Relaxed structures: Zn0.4375Mg0.5625S0.6875Te0.3125/ZnS0.25Se0.75 on ZnSe(001)

Each layer is strained to the substrate's lattice, and an alloy is one quasirandom cell.

A superlattice of the two layers (Mg13S21Se18Te9Zn35), relaxed in r2SCAN:
96
Lattice="7.9861 0 0 0 7.9861 0 0 0 34.1254" pbc="T T T"
Mg 0.052 3.937 0.554
Mg 4.034 4.005 0.636
Mg 3.781 7.947 0.805
Zn 0.097 7.958 0.755
S 1.885 7.867 2.301
Te 6.028 7.973 2.323
Te 2.014 4.041 2.397
Te 6.066 4.041 2.42
Mg 1.792 1.756 3.802
Zn 6.13 1.973 3.941
Zn 1.969 6.127 3.927
Zn 6 6.054 4.059
S 0.027 6.068 5.297
S 3.966 6.077 5.29
S 7.95 1.91 5.361
Te 4.002 1.982 5.368
Mg 7.982 3.995 6.627
Zn 7.966 7.965 6.667
Zn 4.019 7.851 6.809
Mg 4.01 4.228 6.889
S 6.051 7.9 8.033
S 1.947 7.979 7.973
S 1.919 3.97 8.098
S 6.085 4.028 8.171
Mg 1.791 6.015 9.351
Zn 6.172 6.024 9.41
Mg 1.967 1.942 9.455
Mg 6.023 1.91 9.483
S 3.978 1.925 10.841
Te 4.034 6.026 10.847
S 0.018 1.872 10.947
S 7.951 6.082 10.906
Mg 7.962 4.003 12.165
Mg 4.065 3.797 12.34
Zn 0.055 7.932 12.366
Mg 3.781 0.162 12.506
S 1.843 7.891 13.925
Te 6.036 0.026 14.013
Te 1.968 4.053 13.98
Te 6.069 4.034 14.125
Mg 1.691 1.796 15.408
Zn 1.968 6.125 15.536
Zn 6.176 1.987 15.668
Zn 5.964 6.07 15.727
Te 3.941 1.973 16.933
S 0.03 6.067 16.931
S 3.922 6.074 16.935
S 7.976 1.984 17.096
Zn 0.021 4.078 18.211
Zn 3.949 4.164 18.293
Zn 0.037 7.96 18.335
Zn 3.906 7.881 18.439
Se 6.005 4.047 19.635
Se 1.955 4.047 19.692
S 1.942 7.977 19.72
Se 6.001 7.963 19.704
Zn 1.923 1.964 21.011
Zn 6.052 2.028 21.033
Zn 6.017 5.986 21.1
Zn 1.961 6.068 21.06
S 0.001 2.004 22.381
Se 3.983 2.003 22.357
Se 3.981 6.002 22.438
Se 0.007 6.003 22.497
Zn 4.005 0.038 23.798
Zn 0.006 0.108 23.771
Zn 0.015 3.904 23.762
Zn 3.991 3.97 23.791
Se 2.001 0.05 25.188
Se 6.003 0.052 25.187
Se 1.997 3.959 25.183
Se 6.002 3.961 25.181
Zn 2.01 5.992 26.518
Zn 6.006 6.003 26.523
Zn 2.019 2.012 26.645
Zn 5.996 2.003 26.65
S 0.019 1.996 27.898
S 4.002 2 27.919
Se 0.018 5.992 27.915
Se 4.003 5.986 27.932
Zn 0.08 0.074 29.23
Zn 0.004 3.92 29.219
Zn 3.955 0.079 29.253
Zn 4.019 3.912 29.266
S 2.004 0.042 30.564
Se 6.02 0.032 30.571
Se 1.988 3.948 30.624
Se 6.027 3.93 30.675
Zn 2.011 6.071 31.849
Zn 6.026 6.023 31.947
Zn 1.931 1.908 31.987
Zn 6.079 1.915 32.098
Se 3.986 6.035 33.281
Se 0.057 6.07 33.319
S 0.055 1.854 33.412
Se 3.968 1.93 33.355
